Relaxed structures: P-3m1 Pr2O2S(0001) on F-43m GaAs(111)B

4 cells of Pr2O2S(0001) on 4 of GaAs(111)B, with [1-210] along [10-1]; the film is strained by −0.1% and −0.1% in the plane and +0.1% along its normal. The learned potential PET-MAD placed the film on the substrate, for up to three pairs of terminations. DFT then relaxed up to 6 Å on each side of the interface, with the rest of the substrate held and the rest of the film rigid, and the same atoms of each slab alone.

The interface (28 As, 28 Ga, 24 O, 24 Pr and 12 S atoms), relaxed in r2SCAN+rVV10:
116
Lattice="7.9899 0 0 -3.9949 6.9194 0 0 0 56" pbc="T T F"
Ga 3.992 2.481 7.135
Ga -2.154 5.673 7.136
Ga 2.153 5.671 7.131
As -0.003 0.291 7.219
As -1.746 3.308 7.218
As 1.741 3.31 7.216
As 0 6.915 7.279
Ga 0.002 0.004 9.7
Ga -1.991 3.454 9.7
Ga 1.993 3.455 9.697
Ga 0.003 6.918 9.775
As 1.993 1.155 10.564
As 6.001 1.155 10.566
As 0.002 4.604 10.564
As 3.996 4.611 10.554
Ga 1.998 1.153 13.001
Ga 5.992 1.153 13.001
Ga 0 4.613 13.001
Ga 3.995 4.613 13.001
As 0 2.307 13.817
As 3.995 2.307 13.817
As -1.998 5.766 13.817
As 1.998 5.766 13.817
Ga 0 2.307 16.263
Ga 3.995 2.307 16.263
Ga -1.998 5.766 16.263
Ga 1.998 5.766 16.263
As 0 0 17.079
As 3.995 0 17.079
As -1.997 3.46 17.079
As 1.997 3.46 17.079
Ga 0 0 19.525
Ga 3.995 0 19.525
Ga -1.997 3.46 19.525
Ga 1.997 3.46 19.525
As 1.998 1.153 20.341
As 5.992 1.153 20.341
As 0 4.613 20.341
As 3.995 4.613 20.341
Ga 1.998 1.153 22.787
Ga 5.992 1.153 22.787
Ga 0 4.613 22.787
Ga 3.995 4.613 22.787
As 1.988 5.772 23.548
As 3.995 2.298 23.554
As -1.99 5.771 23.554
As -0.002 2.308 23.754
Ga 3.986 2.179 25.97
Ga -1.89 5.839 25.969
Ga 1.883 5.833 25.962
Ga -0.023 2.322 26.322
As 2.088 3.52 26.887
As 5.864 3.535 26.906
As 3.989 6.813 26.885
As 3.995 0.001 27.065
Ga 3.962 4.635 28.059
O 1.952 1.184 29.934
O 6.016 1.186 29.929
O -0.014 4.582 29.929
O 3.978 4.627 29.885
Pr 3.983 0.011 30.347
Pr -0.013 0.103 30.493
Pr -1.935 3.427 30.49
Pr 1.905 3.425 30.493
S -0.012 2.318 32.418
S 3.985 2.317 32.383
S -2.008 5.776 32.383
S 1.987 5.776 32.383
Pr 1.997 1.158 34.319
Pr 5.976 1.158 34.319
Pr -0.009 4.632 34.319
Pr 3.986 4.622 34.306
O 3.985 0.01 34.943
O 7.98 0.01 34.943
O 1.988 3.47 34.943
O 5.983 3.47 34.943
O 1.988 1.163 36.719
O 5.983 1.163 36.719
O -0.01 4.623 36.719
O 3.985 4.623 36.719
Pr 3.985 0.01 37.343
Pr 7.98 0.01 37.343
Pr 1.988 3.47 37.343
Pr 5.983 3.47 37.343
S -0.01 2.316 39.267
S 3.985 2.316 39.267
S -2.007 5.776 39.267
S 1.988 5.776 39.267
Pr 1.988 1.163 41.192
Pr 5.983 1.163 41.192
Pr -0.01 4.623 41.192
Pr 3.985 4.623 41.192
O 3.985 0.01 41.816
O 7.98 0.01 41.816
O 1.988 3.47 41.816
O 5.983 3.47 41.816
O 1.988 1.163 43.592
O 5.983 1.163 43.592
O -0.01 4.623 43.592
O 3.985 4.623 43.592
Pr 3.985 0.003 44.243
Pr 7.98 0.003 44.243
Pr 1.987 3.463 44.243
Pr 5.982 3.463 44.243
S -0.013 2.313 46.213
S 3.982 2.313 46.213
S -2.01 5.773 46.213
S 1.985 5.773 46.213
Pr 1.987 1.157 48.196
Pr 5.982 1.157 48.196
Pr -0.01 4.617 48.196
Pr 3.985 4.617 48.196
O 3.986 0.004 48.782
O 7.981 0.004 48.782
O 1.988 3.464 48.782
O 5.983 3.464 48.782

The strained slab of P-3m1 Pr2O2S(0001) alone (24 O, 24 Pr and 12 S atoms), relaxed in r2SCAN+rVV10:
60
Lattice="7.9899 0 0 -3.9949 6.9194 0 0 0 33.6" pbc="T T F"
O 2.006 1.157 7.388
O 6.001 1.157 7.388
O 0.008 4.617 7.388
O 4.003 4.617 7.388
Pr 0.008 0.005 7.984
Pr 4.002 0.005 7.984
Pr -1.99 3.465 7.984
Pr 2.005 3.465 7.984
S 0.009 2.311 9.921
S 4.003 2.311 9.921
S -1.989 5.77 9.921
S 2.006 5.77 9.921
Pr 2.007 1.157 11.847
Pr 6.002 1.157 11.847
Pr 0.009 4.617 11.847
Pr 4.004 4.617 11.847
O 0.009 0.004 12.475
O 4.004 0.004 12.475
O -1.989 3.464 12.475
O 2.006 3.464 12.475
O 2.006 1.157 14.251
O 6.001 1.157 14.251
O 0.009 4.617 14.251
O 4.004 4.617 14.251
Pr 0.009 0.004 14.874
Pr 4.004 0.004 14.874
Pr -1.989 3.464 14.874
Pr 2.006 3.464 14.874
S 0.009 2.311 16.799
S 4.004 2.311 16.799
S -1.989 5.77 16.799
S 2.006 5.77 16.799
Pr 2.006 1.157 18.724
Pr 6.001 1.157 18.724
Pr 0.009 4.617 18.724
Pr 4.004 4.617 18.724
O 0.009 0.004 19.348
O 4.004 0.004 19.348
O -1.989 3.464 19.348
O 2.006 3.464 19.348
O 2.006 1.157 21.124
O 6.001 1.157 21.124
O 0.009 4.617 21.124
O 4.004 4.617 21.124
Pr -1.99 3.457 21.775
Pr 2.005 3.457 21.775
Pr -3.987 6.917 21.775
Pr 0.008 6.917 21.775
S 0.006 2.307 23.745
S 4 2.307 23.745
S -1.992 5.767 23.745
S 2.003 5.767 23.745
Pr 2.006 1.151 25.727
Pr 6.001 1.151 25.727
Pr 0.008 4.611 25.727
Pr 4.003 4.611 25.727
O -1.988 3.458 26.314
O 2.007 3.458 26.314
O -3.986 6.918 26.314
O 0.009 6.918 26.314

The interface (28 As, 28 Ga, 24 O, 24 Pr and 12 S atoms), relaxed in r2SCAN+rVV10:
116
Lattice="7.9899 0 0 -3.9949 6.9194 0 0 0 57.6" pbc="T T F"
As -2.003 5.761 6.939
Ga -2.003 3.704 8.498
Ga -3.782 6.794 8.506
Ga -0.223 6.79 8.508
As 5.984 1.148 9.026
Ga 1.994 3.463 9.381
As 1.994 1.129 9.646
As -0.03 4.619 9.646
As 4.017 4.624 9.649
Ga 5.992 1.155 11.743
Ga 1.997 1.166 12.067
Ga 0.011 4.606 12.067
Ga 3.985 4.607 12.071
As 0 2.307 12.802
As 3.995 2.307 12.802
As -1.998 5.766 12.802
As 1.998 5.766 12.802
Ga 0 2.307 15.248
Ga 3.995 2.307 15.248
Ga -1.998 5.766 15.248
Ga 1.998 5.766 15.248
As 0 0 16.063
As 3.995 0 16.063
As -1.997 3.46 16.063
As 1.997 3.46 16.063
Ga 0 0 18.51
Ga 3.995 0 18.51
Ga -1.997 3.46 18.51
Ga 1.997 3.46 18.51
As 1.998 1.153 19.325
As 5.992 1.153 19.325
As 0 4.613 19.325
As 3.995 4.613 19.325
Ga 1.998 1.153 21.772
Ga 5.992 1.153 21.772
Ga 0 4.613 21.772
Ga 3.995 4.613 21.772
As 0 2.307 22.587
As 3.995 2.307 22.587
As -1.998 5.766 22.587
As 1.998 5.766 22.587
Ga -0.006 2.284 25.032
Ga -2.019 5.777 25.032
Ga 2.012 5.78 25.032
Ga 3.986 2.311 25.051
As 7.987 0 25.828
As -1.971 3.478 25.848
As 1.956 3.482 25.848
As -0.004 6.886 25.847
Ga 3.988 0.544 28.22
Ga 2.472 3.182 28.214
Ga 5.515 3.19 28.221
Ga 3.994 6.917 28.257
As 1.93 1.122 29.32
As 6.051 1.116 29.314
As 3.985 4.682 29.319
O -0.014 2.315 31.746
O -2.003 5.758 31.736
O 1.973 5.757 31.745
O 3.982 2.303 31.802
Pr 3.982 0.004 32.319
Pr 1.993 3.451 32.321
Pr 5.974 3.452 32.319
Pr 3.98 6.917 32.337
S 1.979 1.146 34.258
S 5.984 1.147 34.257
S -0.015 4.61 34.255
S 3.982 4.616 34.258
Pr -0.014 2.304 36.179
Pr 3.981 2.303 36.179
Pr -2.011 5.763 36.179
Pr 1.983 5.763 36.179
O 1.985 3.456 36.806
O 5.979 3.456 36.806
O -0.013 6.916 36.806
O 3.982 6.916 36.806
O -0.013 2.303 38.582
O 3.982 2.303 38.582
O -2.01 5.762 38.582
O 1.985 5.762 38.582
Pr 1.985 3.456 39.206
Pr 5.979 3.456 39.206
Pr -0.013 6.916 39.206
Pr 3.982 6.916 39.206
S 1.985 1.149 41.131
S 5.979 1.149 41.131
S -0.013 4.609 41.131
S 3.982 4.609 41.131
Pr -0.013 2.303 43.056
Pr 3.982 2.303 43.056
Pr -2.01 5.762 43.056
Pr 1.985 5.762 43.056
O 1.985 3.456 43.679
O 5.979 3.456 43.679
O -0.013 6.916 43.679
O 3.982 6.916 43.679
O -0.013 2.303 45.455
O 3.982 2.303 45.455
O -2.01 5.762 45.455
O 1.985 5.762 45.455
Pr 1.978 3.453 46.107
Pr 5.973 3.453 46.107
Pr -0.019 6.913 46.107
Pr 3.976 6.913 46.107
S 1.98 1.15 48.076
S 5.975 1.15 48.076
S -0.018 4.61 48.076
S 3.977 4.61 48.076
Pr -0.019 2.3 50.059
Pr 3.976 2.3 50.059
Pr -2.016 5.76 50.059
Pr 1.979 5.76 50.059
O 1.98 3.453 50.645
O 5.975 3.453 50.645
O -0.018 6.912 50.645
O 3.977 6.912 50.645
